Relaxed structures from a DFT study of Se on N's site in GaN (P63mc)

They can include metastable forms and reference structures, such as a clean host or a free molecule. Learned potentials proposed many of the starting structures, and made any amorphous part.

A periodic cell (Ga78N77Se, charge +1), relaxed in HSE06:
156
Lattice="11.1469 -2.7582 5.178 -1.5924 -8.2745 10.356 6.3697 -5.5163 -10.356" pbc="T T T"
N 7.961 -6.434 -8.396
Ga 6.358 -7.357 -7.786
N 6.358 -7.356 -5.839
N 9.573 -7.367 -5.834
N 12.737 -7.348 -5.793
N 4.759 -4.606 -5.838
Ga 7.965 -6.477 -5.254
Ga 6.376 -9.182 -5.182
Ga 9.555 -9.197 -5.172
Ga 4.777 -6.436 -5.185
Ga 11.143 -6.431 -5.174
N 7.962 -6.483 -3.304
N 6.326 -3.654 -3.304
N 6.37 -9.196 -3.229
N 9.556 -9.2 -3.222
N 12.739 -9.192 -3.227
N 15.914 -9.199 -3.238
N 4.782 -6.431 -3.226
N 11.137 -6.43 -3.218
N 3.176 -3.674 -3.23
Ga 7.963 -4.595 -3.014
Ga 4.776 -10.11 -2.592
Ga 7.961 -10.114 -2.591
Ga 11.153 -10.119 -2.595
Ga 14.327 -10.115 -2.589
Ga 6.368 -7.36 -2.603
Ga 9.553 -7.364 -2.599
Ga 12.734 -7.355 -2.589
Ga 15.91 -7.364 -2.607
Ga 4.767 -4.592 -2.604
Se 7.964 -4.595 -0.675
N 6.363 -12.871 -0.633
N 4.754 -10.138 -0.641
N 7.959 -10.115 -0.635
N 11.173 -10.137 -0.645
N 14.334 -10.111 -0.637
N 3.184 -7.353 -0.638
N 6.333 -7.416 -0.642
N 9.587 -7.42 -0.638
N 12.735 -7.355 -0.636
N 4.701 -4.592 -0.641
N 11.226 -4.591 -0.637
N 3.174 -1.834 -0.633
Ga 4.767 -11.965 0.009
Ga 11.16 -11.963 -0.005
Ga 7.95 -11.947 0.001
Ga 14.333 -11.946 -0.001
Ga 6.335 -9.25 -0.005
Ga 9.59 -9.256 -0.003
Ga 12.746 -9.195 -0.002
Ga 4.769 -6.437 0.009
Ga 11.15 -6.438 0.008
Ga 14.328 -6.437 -0.007
Ga 3.111 -3.676 -0.001
Ga 1.585 -0.913 0.009
Ga 7.96 -6.775 0.121
Ga 6.074 -3.509 0.122
N 9.553 -14.706 1.945
N 11.153 -11.955 1.945
N 3.184 -9.189 1.944
N 6.366 -9.196 1.944
N 9.564 -9.2 1.948
N 3.175 -3.681 1.949
N 4.772 -11.955 1.96
N 7.96 -11.95 1.956
N 14.334 -11.949 1.951
N 12.741 -9.195 1.95
N 7.959 -6.48 2.009
N 1.593 -6.433 1.951
N 4.779 -6.434 1.959
N 11.14 -6.432 1.957
N 6.33 -3.657 2.011
N 9.59 -3.658 2.013
Ga 6.368 -12.869 2.585
Ga 9.561 -12.868 2.575
Ga 12.743 -12.867 2.588
Ga 4.772 -10.109 2.575
Ga 7.963 -10.104 2.574
Ga 11.155 -10.12 2.589
Ga 14.333 -10.111 2.587
Ga 3.18 -7.355 2.588
Ga 6.343 -7.374 2.626
Ga 9.576 -7.375 2.623
Ga 12.736 -7.359 2.582
Ga 1.584 -4.597 2.594
Ga 4.747 -4.609 2.626
Ga 7.959 -4.599 2.569
Ga 11.175 -4.607 2.626
Ga 3.189 -1.842 2.576
Ga 6.365 -1.809 2.626
N 9.574 -12.878 4.521
N 12.739 -12.871 4.538
N 1.629 -10.117 4.536
N 4.785 -10.094 4.521
N 7.969 -10.091 4.521
N 11.147 -10.116 4.54
N 3.187 -7.35 4.541
N 12.704 -7.363 4.533
N 1.595 -4.591 4.543
N 7.955 -4.601 4.522
N 14.321 -15.629 4.562
N 6.373 -12.867 4.555
N 6.361 -7.361 4.563
N 9.55 -7.357 4.559
N 4.773 -4.604 4.563
N 11.147 -4.601 4.562
Ga 4.736 -11.93 5.102
Ga 8.004 -11.927 5.104
Ga 12.734 -14.702 5.189
Ga 11.154 -11.952 5.175
Ga 14.325 -11.95 5.172
Ga 3.201 -9.184 5.176
Ga 6.375 -9.2 5.182
Ga 9.562 -9.194 5.183
Ga 12.735 -9.198 5.177
Ga 1.602 -6.427 5.179
Ga 4.774 -6.44 5.193
Ga 7.955 -6.435 5.178
Ga 11.133 -6.439 5.189
Ga 6.37 -3.678 5.177
Ga 9.542 -3.684 5.17
N 12.73 -14.706 7.134
N 8.006 -11.928 7.054
N 11.154 -11.949 7.128
N 3.184 -9.188 7.13
N 6.373 -9.206 7.138
N 9.56 -9.191 7.133
N 1.591 -6.434 7.13
N 4.779 -6.443 7.139
N 7.958 -6.436 7.129
N 11.145 -6.438 7.132
Ga 9.566 -12.865 7.757
Ga 12.746 -12.869 7.763
Ga 1.597 -10.112 7.768
Ga 4.772 -10.109 7.757
Ga 7.974 -10.11 7.76
Ga 11.152 -10.111 7.766
Ga 0.003 -7.351 7.77
Ga 6.372 -7.36 7.768
Ga 3.182 -7.349 7.765
Ga 9.552 -7.349 7.763
N 4.739 -10.053 9.718
N 8.007 -10.054 9.721
N 11.16 -10.106 9.722
N 6.379 -7.365 9.72
N 3.174 -7.325 9.716
N 9.565 -7.325 9.714
Ga 11.221 -11.944 10.359
Ga 6.374 -9.193 10.367
Ga 3.147 -9.138 10.352
Ga 9.596 -9.136 10.358
Ga 8.259 -11.784 10.48
N 11.154 -11.949 12.311
N 6.37 -9.198 12.317
N 9.558 -9.19 12.309
Ga 7.966 -10.084 12.982

A periodic cell (Ga78N77Se, charge +1), relaxed in DD-r2SCAN (18.4% exact exchange):
156
Lattice="11.0986 -2.7462 5.1569 -1.5855 -8.2385 10.3138 6.342 -5.4924 -10.3138" pbc="T T T"
N 7.927 -6.407 -8.361
Ga 6.331 -7.325 -7.752
N 6.331 -7.324 -5.814
N 9.532 -7.335 -5.809
N 12.682 -7.316 -5.769
N 4.739 -4.587 -5.813
Ga 6.349 -9.143 -5.159
Ga 4.757 -6.408 -5.163
Ga 7.931 -6.449 -5.231
Ga 11.095 -6.404 -5.151
Ga 9.515 -9.157 -5.149
N 7.928 -6.456 -3.29
N 6.299 -3.638 -3.29
N 6.343 -9.157 -3.215
N 9.516 -9.161 -3.208
N 12.684 -9.153 -3.213
N 15.846 -9.16 -3.223
N 4.762 -6.404 -3.211
N 11.09 -6.402 -3.204
N 3.163 -3.658 -3.216
Ga 7.929 -4.576 -2.999
Ga 4.756 -10.067 -2.58
Ga 7.928 -10.071 -2.579
Ga 11.106 -10.075 -2.583
Ga 14.266 -10.071 -2.577
Ga 6.341 -7.329 -2.591
Ga 9.513 -7.333 -2.586
Ga 12.68 -7.324 -2.577
Ga 15.841 -7.332 -2.595
Ga 4.746 -4.573 -2.592
Se 7.93 -4.576 -0.672
N 6.336 -12.815 -0.629
N 4.733 -10.095 -0.638
N 7.925 -10.071 -0.632
N 11.125 -10.093 -0.641
N 14.272 -10.068 -0.634
N 6.306 -7.385 -0.638
N 9.546 -7.389 -0.634
N 3.171 -7.321 -0.635
N 12.68 -7.323 -0.632
N 4.681 -4.572 -0.637
N 11.178 -4.571 -0.633
N 3.16 -1.826 -0.629
Ga 4.747 -11.913 0.01
Ga 7.916 -11.895 0.003
Ga 11.113 -11.912 -0.004
Ga 14.271 -11.895 0
Ga 6.308 -9.211 -0.004
Ga 9.549 -9.217 -0.002
Ga 12.691 -9.155 -0.001
Ga 4.748 -6.41 0.009
Ga 11.103 -6.41 0.009
Ga 14.266 -6.41 -0.005
Ga 3.098 -3.661 0
Ga 1.578 -0.909 0.01
Ga 7.926 -6.745 0.121
Ga 6.049 -3.495 0.122
N 9.512 -14.642 1.938
N 7.926 -11.898 1.949
N 11.105 -11.903 1.938
N 14.272 -11.898 1.944
N 6.339 -9.157 1.937
N 9.523 -9.161 1.941
N 12.687 -9.156 1.943
N 3.171 -9.15 1.937
N 1.587 -6.405 1.944
N 3.162 -3.666 1.942
N 4.752 -11.903 1.954
N 7.925 -6.452 2.003
N 4.759 -6.406 1.951
N 11.092 -6.405 1.95
N 6.303 -3.641 2.004
N 9.549 -3.643 2.006
Ga 6.341 -12.814 2.577
Ga 9.52 -12.812 2.566
Ga 12.688 -12.812 2.578
Ga 4.752 -10.065 2.566
Ga 7.93 -10.061 2.565
Ga 11.107 -10.077 2.58
Ga 14.272 -10.068 2.578
Ga 3.166 -7.323 2.579
Ga 6.316 -7.342 2.617
Ga 9.535 -7.343 2.614
Ga 12.681 -7.328 2.573
Ga 1.578 -4.578 2.584
Ga 4.727 -4.589 2.617
Ga 7.925 -4.579 2.562
Ga 11.127 -4.588 2.617
Ga 3.176 -1.835 2.567
Ga 6.338 -1.801 2.617
N 14.26 -15.562 4.545
N 6.346 -12.812 4.538
N 9.533 -12.822 4.504
N 12.685 -12.816 4.52
N 1.623 -10.073 4.518
N 4.765 -10.051 4.503
N 11.099 -10.073 4.522
N 7.935 -10.048 4.503
N 3.174 -7.318 4.523
N 6.334 -7.33 4.546
N 9.509 -7.326 4.542
N 12.649 -7.331 4.515
N 1.588 -4.571 4.526
N 4.753 -4.584 4.545
N 7.921 -4.581 4.506
N 11.1 -4.581 4.545
Ga 4.716 -11.879 5.082
Ga 7.97 -11.875 5.085
Ga 12.679 -14.638 5.17
Ga 11.107 -11.9 5.155
Ga 14.263 -11.899 5.153
Ga 6.348 -9.16 5.163
Ga 9.521 -9.154 5.163
Ga 12.68 -9.158 5.157
Ga 3.188 -9.145 5.157
Ga 1.596 -6.399 5.159
Ga 4.754 -6.413 5.174
Ga 7.921 -6.408 5.158
Ga 11.085 -6.412 5.17
Ga 6.342 -3.662 5.158
Ga 9.502 -3.668 5.151
N 7.972 -11.876 7.026
N 12.676 -14.642 7.106
N 11.107 -11.897 7.1
N 6.346 -9.166 7.11
N 9.52 -9.151 7.105
N 3.171 -9.148 7.101
N 1.585 -6.406 7.102
N 4.759 -6.415 7.111
N 7.924 -6.409 7.102
N 11.097 -6.41 7.104
Ga 9.525 -12.809 7.727
Ga 12.691 -12.814 7.732
Ga 1.591 -10.068 7.738
Ga 4.751 -10.065 7.727
Ga 7.94 -10.066 7.73
Ga 11.105 -10.067 7.736
Ga 0.003 -7.32 7.74
Ga 3.169 -7.317 7.735
Ga 6.345 -7.329 7.738
Ga 9.511 -7.318 7.733
N 11.112 -10.062 9.683
N 4.718 -10.009 9.679
N 7.973 -10.01 9.682
N 3.161 -7.294 9.678
N 6.352 -7.333 9.682
N 9.524 -7.293 9.675
Ga 11.173 -11.893 10.318
Ga 6.347 -9.153 10.326
Ga 3.134 -9.099 10.312
Ga 9.555 -9.096 10.317
Ga 8.223 -11.734 10.439
N 11.106 -11.898 12.262
N 6.343 -9.159 12.267
N 9.517 -9.151 12.26
Ga 7.932 -10.041 12.931

A periodic cell (Ga78N77Se, charge +1), relaxed in r2SCAN:
156
Lattice="11.1433 -2.7573 5.1844 -1.5919 -8.2718 10.3687 6.3676 -5.5145 -10.3687" pbc="T T T"
N 7.959 -6.433 -8.407
Ga 6.356 -7.355 -7.793
N 6.357 -7.354 -5.846
N 9.571 -7.365 -5.841
N 12.733 -7.346 -5.8
N 4.758 -4.605 -5.845
Ga 7.963 -6.474 -5.258
Ga 6.375 -9.179 -5.186
Ga 9.553 -9.194 -5.176
Ga 4.776 -6.434 -5.189
Ga 11.14 -6.43 -5.178
N 7.96 -6.482 -3.308
N 6.324 -3.652 -3.308
N 6.368 -9.193 -3.233
N 9.554 -9.197 -3.226
N 12.736 -9.19 -3.231
N 15.909 -9.197 -3.242
N 4.781 -6.43 -3.229
N 11.135 -6.428 -3.221
N 3.176 -3.673 -3.234
Ga 7.961 -4.594 -3.01
Ga 4.775 -10.107 -2.593
Ga 7.96 -10.111 -2.592
Ga 11.15 -10.116 -2.596
Ga 14.323 -10.112 -2.59
Ga 6.367 -7.359 -2.604
Ga 9.551 -7.362 -2.599
Ga 12.731 -7.353 -2.589
Ga 15.905 -7.362 -2.608
Ga 4.766 -4.591 -2.604
Se 7.962 -4.594 -0.674
N 6.361 -12.867 -0.634
N 4.752 -10.135 -0.642
N 7.957 -10.112 -0.636
N 11.171 -10.134 -0.645
N 14.33 -10.109 -0.638
N 3.184 -7.351 -0.639
N 6.331 -7.415 -0.643
N 9.585 -7.419 -0.639
N 12.731 -7.353 -0.636
N 4.699 -4.591 -0.642
N 11.224 -4.591 -0.638
N 3.173 -1.834 -0.634
Ga 4.766 -11.961 0.011
Ga 11.157 -11.96 -0.003
Ga 7.948 -11.943 0.003
Ga 14.329 -11.943 0.001
Ga 9.587 -9.254 -0.001
Ga 6.333 -9.248 -0.003
Ga 12.743 -9.192 0
Ga 4.767 -6.436 0.011
Ga 11.148 -6.436 0.011
Ga 14.324 -6.436 -0.004
Ga 3.111 -3.675 0.001
Ga 1.585 -0.913 0.011
Ga 7.958 -6.773 0.123
Ga 6.073 -3.509 0.123
N 9.55 -14.701 1.948
N 11.15 -11.951 1.947
N 3.184 -9.187 1.947
N 6.364 -9.194 1.946
N 4.771 -11.952 1.962
N 7.958 -11.946 1.957
N 14.329 -11.946 1.954
N 9.562 -9.198 1.95
N 12.738 -9.193 1.953
N 7.957 -6.479 2.013
N 1.593 -6.431 1.953
N 4.778 -6.432 1.961
N 11.137 -6.431 1.96
N 3.174 -3.68 1.952
N 6.328 -3.656 2.014
N 9.587 -3.657 2.016
Ga 6.367 -12.866 2.59
Ga 9.559 -12.864 2.58
Ga 12.739 -12.863 2.593
Ga 4.771 -10.106 2.581
Ga 7.962 -10.102 2.58
Ga 11.152 -10.118 2.595
Ga 14.329 -10.108 2.593
Ga 3.179 -7.353 2.594
Ga 6.342 -7.372 2.632
Ga 9.573 -7.373 2.629
Ga 12.732 -7.357 2.588
Ga 1.584 -4.596 2.599
Ga 4.746 -4.608 2.632
Ga 7.957 -4.598 2.575
Ga 11.173 -4.606 2.631
Ga 3.188 -1.842 2.582
Ga 6.363 -1.808 2.632
N 9.571 -12.874 4.527
N 12.736 -12.867 4.544
N 1.629 -10.114 4.541
N 4.784 -10.092 4.527
N 7.967 -10.088 4.526
N 11.144 -10.113 4.545
N 12.7 -7.361 4.538
N 3.187 -7.348 4.546
N 1.595 -4.589 4.549
N 7.953 -4.6 4.528
N 14.317 -15.625 4.568
N 6.371 -12.864 4.559
N 6.359 -7.359 4.569
N 9.547 -7.355 4.565
N 4.772 -4.603 4.568
N 11.144 -4.6 4.568
Ga 4.736 -11.927 5.111
Ga 8.001 -11.924 5.113
Ga 12.73 -14.697 5.198
Ga 11.151 -11.948 5.184
Ga 14.321 -11.947 5.181
Ga 3.201 -9.182 5.185
Ga 6.374 -9.197 5.191
Ga 9.559 -9.191 5.191
Ga 12.732 -9.195 5.185
Ga 1.603 -6.425 5.188
Ga 4.773 -6.439 5.202
Ga 7.953 -6.434 5.186
Ga 11.129 -6.438 5.198
Ga 6.368 -3.677 5.186
Ga 9.54 -3.683 5.179
N 12.727 -14.701 7.143
N 8.004 -11.924 7.063
N 11.152 -11.945 7.137
N 3.184 -9.185 7.138
N 6.372 -9.203 7.147
N 9.558 -9.188 7.141
N 1.591 -6.432 7.139
N 4.778 -6.441 7.148
N 7.956 -6.434 7.138
N 11.142 -6.436 7.141
Ga 9.564 -12.861 7.769
Ga 12.742 -12.865 7.775
Ga 1.597 -10.109 7.78
Ga 4.771 -10.106 7.768
Ga 7.972 -10.107 7.772
Ga 11.149 -10.108 7.778
Ga 6.371 -7.358 7.78
Ga 0.003 -7.349 7.782
Ga 3.181 -7.347 7.777
Ga 9.55 -7.347 7.775
N 11.157 -10.103 9.734
N 4.738 -10.049 9.729
N 8.005 -10.05 9.733
N 6.378 -7.363 9.732
N 3.174 -7.323 9.728
N 9.562 -7.322 9.726
Ga 11.218 -11.941 10.374
Ga 6.373 -9.19 10.382
Ga 3.147 -9.136 10.368
Ga 9.594 -9.133 10.373
Ga 8.257 -11.781 10.495
N 11.151 -11.946 12.327
N 6.368 -9.195 12.332
N 9.556 -9.187 12.325
Ga 7.964 -10.081 13
